Relaxed structures: F-43m ZnSe(100) on Fd-3m C(100)

2 cells of ZnSe(100) on 5 of C(100), with [001] along [01-3]; the film is strained by −0.3% and −0.3% in the plane and +0.4% along its normal. The learned potential PET-MAD placed the film on the substrate, for up to three pairs of terminations. DFT then relaxed up to 6 Å on each side of the interface, with the rest of the substrate held and the rest of the film rigid, and the same atoms of each slab alone.

The slab of Fd-3m C(100) alone (80 C and 10 H atoms), relaxed in r2SCAN+rVV10:
90
Lattice="2.5165 5.0329 0 -5.0329 2.5165 0 0 0 28" pbc="T T F"
H -0.246 1.26 6.86
H -2.762 3.776 6.86
H -0.246 3.776 6.86
H -2.762 6.292 6.86
H -0.246 6.293 6.86
H -1.362 1.256 7.625
H -3.878 3.772 7.625
H -1.362 3.772 7.625
H 1.154 3.772 7.625
H -1.362 6.288 7.625
C -2.368 1.259 7.878
C 0.148 1.259 7.878
C -2.368 3.776 7.878
C 0.148 3.776 7.878
C -2.368 6.292 7.878
C -2.522 2.517 8.713
C -0.005 2.517 8.713
C -2.522 5.034 8.713
C -0.005 5.033 8.713
C 2.511 5.034 8.713
C -3.776 2.517 9.611
C -1.26 2.517 9.611
C 1.256 2.517 9.611
C -1.26 5.033 9.611
C 1.256 5.033 9.611
C -1.258 1.258 10.495
C -3.774 3.774 10.495
C -1.258 3.775 10.495
C 1.259 3.775 10.495
C -1.258 6.291 10.495
C -2.517 1.258 11.383
C 0 1.258 11.383
C -2.517 3.774 11.383
C 0 3.774 11.383
C -2.517 6.291 11.383
C 0 0 12.269
C -2.517 2.517 12.269
C 0 2.517 12.269
C -2.517 5.033 12.269
C 0 5.033 12.269
C -3.775 2.517 13.158
C -1.258 2.517 13.158
C 1.258 2.517 13.158
C -1.258 5.033 13.158
C 1.258 5.033 13.158
C -1.258 1.258 14.048
C -3.775 3.775 14.048
C -1.258 3.775 14.048
C 1.258 3.775 14.048
C -1.258 6.291 14.048
C -2.516 1.258 14.938
C 0 1.258 14.938
C -2.517 3.775 14.938
C 0 3.775 14.938
C -2.517 6.291 14.938
C 0 0 15.827
C -2.517 2.517 15.827
C 0 2.517 15.827
C -2.517 5.033 15.827
C 0 5.033 15.827
C -3.775 2.517 16.717
C -1.258 2.517 16.717
C 1.258 2.517 16.717
C -1.258 5.033 16.717
C 1.258 5.033 16.717
C -1.258 1.258 17.612
C -3.776 3.778 17.593
C -1.253 3.763 17.615
C 1.253 3.786 17.616
C -1.254 6.288 17.595
C 0.004 1.3 18.504
C -2.522 3.747 18.459
C -0.003 6.25 18.502
C -2.511 6.318 18.462
C -0.002 3.778 18.562
C -2.514 5.033 19.267
C 0.027 0.09 19.361
C -2.533 2.427 19.355
C 0.024 2.532 19.473
C -0.015 5.017 19.483
C -3.769 2.518 20.303
C -1.325 2.467 20.347
C -3.673 5.042 20.305
C -1.354 5.024 20.309
C 1.298 5.083 20.366
C -3.216 3.763 20.98
C -1.838 3.752 20.988
C 1.843 3.796 20.976
C -1.809 6.304 20.989
C -1.102 1.274 21.173

The strained slab of F-43m ZnSe(100) alone (14 Se and 14 Zn atoms), relaxed in r2SCAN+rVV10:
28
Lattice="2.5165 5.0329 0 -5.0329 2.5165 0 0 0 33.6" pbc="T T F"
Se 0.171 1.242 6.65
Zn -4.377 2.342 8.379
Zn -0.293 2.67 8.377
Se -2.336 2.509 9.705
Se 1.436 3.767 9.705
Zn -2.938 4.407 11.138
Zn 0.785 5.647 11.139
Se 0.182 1.25 12.535
Se -1.076 5.025 12.564
Zn -0.443 3.139 13.963
Zn -1.701 6.914 13.963
Se -2.33 2.51 15.38
Se 1.445 3.768 15.38
Zn -2.959 4.397 16.797
Zn 0.816 5.656 16.797
Se 0.186 1.252 18.215
Se -1.072 5.027 18.215
Zn -0.443 3.139 19.632
Zn -1.701 6.914 19.632
Se -2.33 2.51 21.049
Se 1.445 3.768 21.049
Zn -2.953 4.377 22.462
Zn 0.809 5.676 22.459
Se 0.183 1.255 23.895
Se -1.07 5.027 23.895
Zn 0.024 3.298 25.225
Zn -2.165 6.763 25.218
Se 1.454 3.758 26.95

The strained slab of F-43m ZnSe(100) alone (14 Se and 14 Zn atoms), relaxed in r2SCAN+rVV10:
28
Lattice="2.5165 5.0329 0 -5.0329 2.5165 0 0 0 30.72" pbc="T T F"
Zn -0.337 0.885 6.668
Se -1.046 3.006 6.793
Se -2.148 6.312 6.793
Zn -2.853 2.14 8.259
Zn 0.92 3.397 8.259
Se -3.499 4.022 9.695
Se 0.309 5.29 9.696
Zn -0.336 0.883 11.118
Zn -1.595 4.657 11.098
Se -0.968 2.769 12.522
Se -2.226 6.544 12.522
Zn -2.855 2.14 13.94
Zn 0.92 3.398 13.94
Se -3.484 4.027 15.357
Se 0.291 5.285 15.357
Zn -0.338 0.882 16.774
Zn -1.597 4.656 16.774
Se -0.968 2.769 18.192
Se -2.226 6.544 18.192
Zn -2.855 2.14 19.609
Zn 0.92 3.398 19.609
Se -3.489 4.039 21.024
Se 0.293 5.272 21.024
Zn -0.34 0.881 22.459
Zn -1.598 4.656 22.459
Se -1.2 2.691 23.926
Se -1.99 6.622 23.925
Zn 0.921 3.4 24.052
